Relaxed crystal structures

K2HfO3 (P63/mcm), relaxed in r2SCAN:
{"group": "P6_3/mcm", "cell": {"a": 6.219, "c": 5.753}, "sites": [["Hf", "2b", 0, 0, 0], ["K", "4d", "1/3", "2/3", 0], ["O", "6g", 0.2515, 0, 0.25]]}

K2Hf4O9 (R-3m), relaxed in r2SCAN:
{"group": "R-3m", "cell": {"a": 5.744, "c": 23.809}, "sites": [["K", "6c", 0, 0, 0.0767], ["Hf", "6c", 0, 0, 0.3456], ["Hf", "6c", 0, 0, 0.2114], ["O", "18h", 0.5117, 0.4883, 0.0532], ["O", "9d", 0.5, 0, 0.5]]}

Mg2HfO4 (Imma), relaxed in r2SCAN:
{"group": "Imma", "cell": {"a": 6.042, "b": 6.267, "c": 8.654}, "sites": [["Hf", "4a", 0, 0, 0], ["Mg", "4d", 0.25, 0.25, 0.75], ["Mg", "4e", 0, 0.25, 0.3652], ["O", "8h", 0, 0.9824, 0.2375], ["O", "8i", 0.2312, 0.25, 0.9965]]}

CdHfO3 (R32), relaxed in PBE:
{"group": "R32", "cell": {"a": 5.629, "c": 14.827}, "sites": [["Hf", "6c", 0, 0, 0.1046], ["Cd", "6c", 0, 0, 0.3859], ["O", "9d", 0.2696, 0, 0], ["O", "9e", 0.6568, 0, 0.5]]}

Na2HfO3 (P63/mcm), relaxed in PBE:
{"group": "P6_3/mcm", "cell": {"a": 5.711, "c": 5.642}, "sites": [["Hf", "2b", 0, 0, 0], ["Na", "4d", "1/3", "2/3", 0], ["O", "6g", 0.2785, 0, 0.25]]}

CdHfO3 (R32), relaxed in r2SCAN:
{"group": "R32", "cell": {"a": 5.576, "c": 14.635}, "sites": [["Hf", "6c", 0, 0, 0.1046], ["Cd", "6c", 0, 0, 0.3871], ["O", "9d", 0.2702, 0, 0], ["O", "9e", 0.6613, 0, 0.5]]}

CdHfO3 (R32), relaxed in r2SCAN:
{"group": "R32", "cell": {"a": 5.547, "c": 29.187}, "sites": [["Hf", "6c", 0, 0, 0.0536], ["Hf", "6c", 0, 0, 0.2002], ["Cd", "6c", 0, 0, 0.3102], ["Cd", "6c", 0, 0, 0.4456], ["O", "9d", 0.7329, 0, 0], ["O", "9e", 0.6602, 0, 0.5], ["O", "18f", 0.3138, 0.0355, 0.2477]]}

Rb2HfO3 (P63/mcm), relaxed in PBE:
{"group": "P6_3/mcm", "cell": {"a": 6.553, "c": 5.932}, "sites": [["Hf", "2b", 0, 0, 0], ["Rb", "4d", "1/3", "2/3", 0], ["O", "6g", 0.239, 0, 0.25]]}

CdHfO3 (Pnc2), relaxed in PBE:
{"group": "Pnc2", "cell": {"a": 5.69, "b": 8.241, "c": 5.588}, "sites": [["Hf", "4c", 0.7836, 0.1105, 0.753], ["Cd", "4c", 0.7181, 0.8756, 0.2456], ["O", "2a", 0, 0, 0.022], ["O", "2b", 0.5, 0, 0.9173], ["O", "4c", 0.1364, 0.1347, 0.6213], ["O", "4c", 0.3284, 0.8259, 0.4131]]}

CaHfO3 (R32), relaxed in r2SCAN:
{"group": "R32", "cell": {"a": 5.648, "c": 14.502}, "sites": [["Hf", "6c", 0, 0, 0.1037], ["Ca", "6c", 0, 0, 0.3889], ["O", "9d", 0.2671, 0, 0], ["O", "9e", 0.664, 0, 0.5]]}
